Relaxed surfaces of ScPbPd2 (Fm-3m)

Miller indices refer to the conventional cell with roughly a = 6.6 Å. A slab's termination, or an adsorbate's site, needn't be the most stable one. Unless it was free, the lattice is the bulk crystal's, which may come from another functional.

A (110) slab (7 Pb, 14 Pd and 7 Sc atoms), relaxed in r2SCAN:
28
Lattice="4.6936 0 0 0 6.6377 0 0 0 28.9807" pbc="T T F"
Pb 0 3.319 7.137
Sc 0 0 7.545
Pd 2.347 1.647 7.627
Pd 2.347 4.99 7.627
Pd 0 1.729 9.688
Pd 0 4.909 9.688
Sc 2.347 3.319 9.763
Pb 2.347 0 9.865
Sc 0 0 12.126
Pb 0 3.319 12.119
Pd 2.347 1.674 12.182
Pd 2.347 4.963 12.182
Pb 2.347 0 14.49
Pd 0 1.658 14.49
Sc 2.347 3.319 14.49
Pd 0 4.98 14.49
Pd 2.347 1.674 16.798
Pd 2.347 4.963 16.798
Sc 0 0 16.855
Pb 0 3.319 16.862
Pb 2.347 0 19.115
Sc 2.347 3.319 19.217
Pd 0 1.729 19.292
Pd 0 4.909 19.292
Sc 0 0 21.436
Pd 2.347 1.647 21.354
Pd 2.347 4.99 21.354
Pb 0 3.319 21.844

A (331) slab (14 Pb, 28 Pd and 14 Sc atoms), relaxed in r2SCAN:
56
Lattice="9.3871 0 0 2.3468 10.2294 0 0 0 25.5596" pbc="T T F"
Pb 4.691 3.074 7.543
Pd 2.406 1.489 8.212
Pd 6.972 1.493 8.226
Sc 4.691 0.02 8.422
Sc 9.386 0.03 8.484
Pb 2.351 6.967 8.613
Pb 7.032 7.018 8.613
Pd 9.399 8.622 8.839
Pd 4.68 8.657 8.818
Pd 4.7 5.45 9.255
Pd 9.379 5.541 9.428
Sc 2.358 3.833 9.574
Sc 7.031 3.845 9.572
Pd 9.381 2.365 9.868
Pd 4.71 2.085 10.396
Pb 2.319 0.511 10.734
Pb 7.083 0.486 10.731
Pd 2.359 8.965 10.884
Pd 7.051 9.057 10.901
Sc 4.705 7.512 11.251
Sc 9.391 7.503 11.296
Pd 2.382 5.984 11.402
Pd 7.031 6.021 11.387
Pb 4.713 4.447 11.959
Pb 9.392 4.404 11.988
Pd 2.372 2.927 12.227
Pd 7.043 2.899 12.206
Sc 9.389 1.165 12.649
Sc 4.692 0.988 12.911
Pd 4.668 9.456 13.333
Pd 9.385 9.484 13.354
Pb 2.328 7.936 13.601
Pb 7.035 7.979 13.572
Pd 4.658 6.399 14.157
Pd 9.396 6.362 14.172
Sc 2.335 4.871 14.308
Sc 7.037 4.88 14.263
Pd 9.377 3.326 14.658
Pd 4.682 3.418 14.676
Pb 2.374 1.643 14.825
Pb 6.997 1.667 14.829
Pd 9.37 0.069 15.164
Pd 7.046 10.018 15.691
Sc 9.397 8.538 15.988
Sc 4.682 8.55 15.986
Pd 7.048 6.842 16.132
Pd 2.341 6.933 16.305
Pd 2.36 3.726 16.741
Pd 7.029 3.761 16.72
Pb 4.689 5.416 16.947
Pb 9.395 5.365 16.947
Sc 4.695 2.124 17.075
Sc 9.39 2.133 17.138
Pd 2.288 0.665 17.347
Pd 7.109 0.661 17.334
Pb 2.349 9.309 18.016

A (111) slab (8 Pb, 16 Pd and 8 Sc atoms), relaxed in r2SCAN:
32
Lattice="4.6936 0 0 0 8.1295 0 0 0 30.2291" pbc="T T F"
Pb 0 2.724 7.521
Pd 2.347 1.497 8.596
Pd 0 5.348 8.608
Sc 2.347 4.096 9.285
Sc 0 8.113 9.306
Pd 2.347 6.786 10.044
Pd 0 2.619 10.456
Pb 2.347 1.266 11.308
Pb 0 5.444 11.319
Pd 2.347 4.031 12.124
Pd 0 0.01 12.326
Sc 2.347 6.737 13.133
Sc 0 2.718 13.232
Pd 2.347 1.297 14.151
Pd 0 5.472 14.254
Pb 2.347 4.038 15.041
Pb 0 0.027 15.188
Pd 2.347 6.722 15.976
Pd 0 2.768 16.078
Sc 2.347 1.346 16.997
Sc 0 5.457 17.096
Pd 2.347 4.055 17.903
Pd 0 0.033 18.106
Pb 0 2.799 18.921
Pb 2.347 6.751 18.91
Pd 2.347 1.446 19.773
Pd 0 5.408 20.185
Sc 2.347 4.081 20.923
Sc 0 8.098 20.944
Pd 0 2.568 21.633
Pd 2.347 6.847 21.621
Pb 2.347 1.341 22.708

A (211) slab (8 Pb, 16 Pd and 8 Sc atoms), relaxed in r2SCAN with the first 16 atoms held:
32
Lattice="4.6936 0 0 0 11.4968 0 0 0 24.3844" pbc="T T F"
Sc 0 0 10.16
Pd 0 2.874 10.16
Pb 0 5.748 10.16
Pd 0 8.623 10.16
Pb 2.347 1.916 11.515
Pd 2.347 4.79 11.515
Sc 2.347 7.665 11.515
Pd 2.347 10.539 11.515
Pd 0 0.958 12.87
Sc 0 3.832 12.87
Pd 0 6.706 12.87
Pb 0 9.581 12.87
Sc 2.347 0 14.225
Pd 2.347 2.874 14.225
Pb 2.347 5.748 14.225
Pd 2.347 8.623 14.225
Pb 0 2.004 7.33
Pd 0 4.807 7.628
Sc 0 7.614 7.651
Pd 0 10.713 7.756
Pd 2.347 6.621 8.596
Pb 2.347 9.547 8.614
Sc 2.347 3.822 8.717
Pd 2.347 1.013 8.774
Pd 0 10.484 15.61
Sc 0 7.675 15.667
Pb 0 1.95 15.77
Pd 0 4.876 15.788
Pd 2.347 0.784 16.629
Sc 2.347 3.883 16.734
Pd 2.347 6.69 16.757
Pb 2.347 9.492 17.055
